Relaxed point defects in Ca8Au3Si12 (P2)

Each is one defect in a periodic cell, named by the atoms that it adds and removes. Nearby atoms may have rearranged, and its site needn't be the most stable one. Unless it was free, the lattice is the bulk crystal's, which may come from another functional.

One Ca vacancy (Au12Ca31Si48), relaxed in r2SCAN:
91
Lattice="-11.7947 0 0.1263 5.7711 0 11.686 -23.5893 14.3373 0.2526" pbc="T T T"
Au -2.946 1.149 0.033
Au -8.843 1.134 0.095
Si -11.782 5.915 0.136
Si -17.69 5.906 0.189
Ca -14.732 7.163 0.169
Au -23.574 8.36 0.271
Si -26.521 13.05 0.304
Ca -29.479 14.306 0.318
Ca -23.582 14.303 0.267
Si -7.32 2.415 1.532
Si -7.348 4.772 1.541
Si -13.22 2.424 1.601
Ca -10.31 3.54 1.597
Si -13.242 4.78 1.605
Si -16.16 9.621 1.613
Ca -16.212 3.544 1.664
Si -22.02 9.622 1.657
Ca -19.115 10.821 1.733
Si -22.06 11.967 1.703
Ca -24.975 10.84 1.813
Si -27.943 11.967 1.793
Ca -8.885 0.009 3.034
Ca -2.974 0.021 2.973
Si -5.932 1.199 3.005
Au -8.874 6.029 3.028
Si -11.826 1.209 3.064
Au -14.768 6.024 3.104
Ca -17.726 7.219 3.128
Ca -11.822 7.232 3.075
Si -14.75 8.485 3.101
Si -20.704 8.485 3.189
Si -10.421 2.413 4.529
Si -4.532 2.417 4.467
Ca -13.334 3.541 4.531
Ca -7.442 3.538 4.47
Si -10.398 4.769 4.52
Si -16.306 4.776 4.588
Ca -16.378 10.823 4.556
Si -19.318 11.945 4.617
Si -25.255 11.969 4.635
Si -19.37 9.609 4.712
Si -25.224 9.63 4.764
Au -3.014 1.136 5.911
Au -8.914 1.105 5.974
Si -11.854 5.906 5.986
Ca -8.916 7.142 5.978
Ca -14.808 7.16 6.032
Au -11.87 8.36 6.014
Si -17.76 5.908 6.067
Au -17.762 8.354 6.05
Si -20.772 12.997 6.05
Ca -23.657 14.296 6.102
Si -26.609 13.035 6.167
Ca -29.56 14.308 6.187
Si -1.491 2.417 7.347
Si -7.398 2.408 7.41
Ca -4.484 3.539 7.41
Si -7.408 4.769 7.424
Ca -10.374 3.541 7.468
Si -13.306 4.776 7.468
Si -22.067 9.62 7.475
Si -16.205 9.61 7.454
Ca -25.054 10.819 7.642
Ca -19.174 10.829 7.6
Si -22.095 11.954 7.614
Si -16.222 11.956 7.557
Ca -3.041 0.01 8.845
Ca 2.857 0.008 8.792
Si -0.088 1.2 8.804
Si -5.993 1.194 8.875
Au -8.94 6.024 8.908
Ca -11.886 7.22 8.931
Au -14.837 6.008 8.968
Ca -17.787 7.221 9.006
Si -14.826 8.464 8.962
Si -20.773 8.483 9.059
Si -4.597 2.413 10.341
Ca -7.499 3.543 10.343
Ca -1.603 3.539 10.277
Si -4.572 4.772 10.338
Si -10.492 2.419 10.401
Si -10.466 4.775 10.399
Ca -16.37 10.807 10.404
Si -19.333 9.612 10.532
Si -13.448 9.618 10.467
Ca -22.275 10.84 10.488
Si -19.325 11.959 10.509
Si -25.199 11.962 10.568
Ca -14.856 7.16 11.899
Au -11.902 8.35 11.869
Si -26.67 13.032 12.026
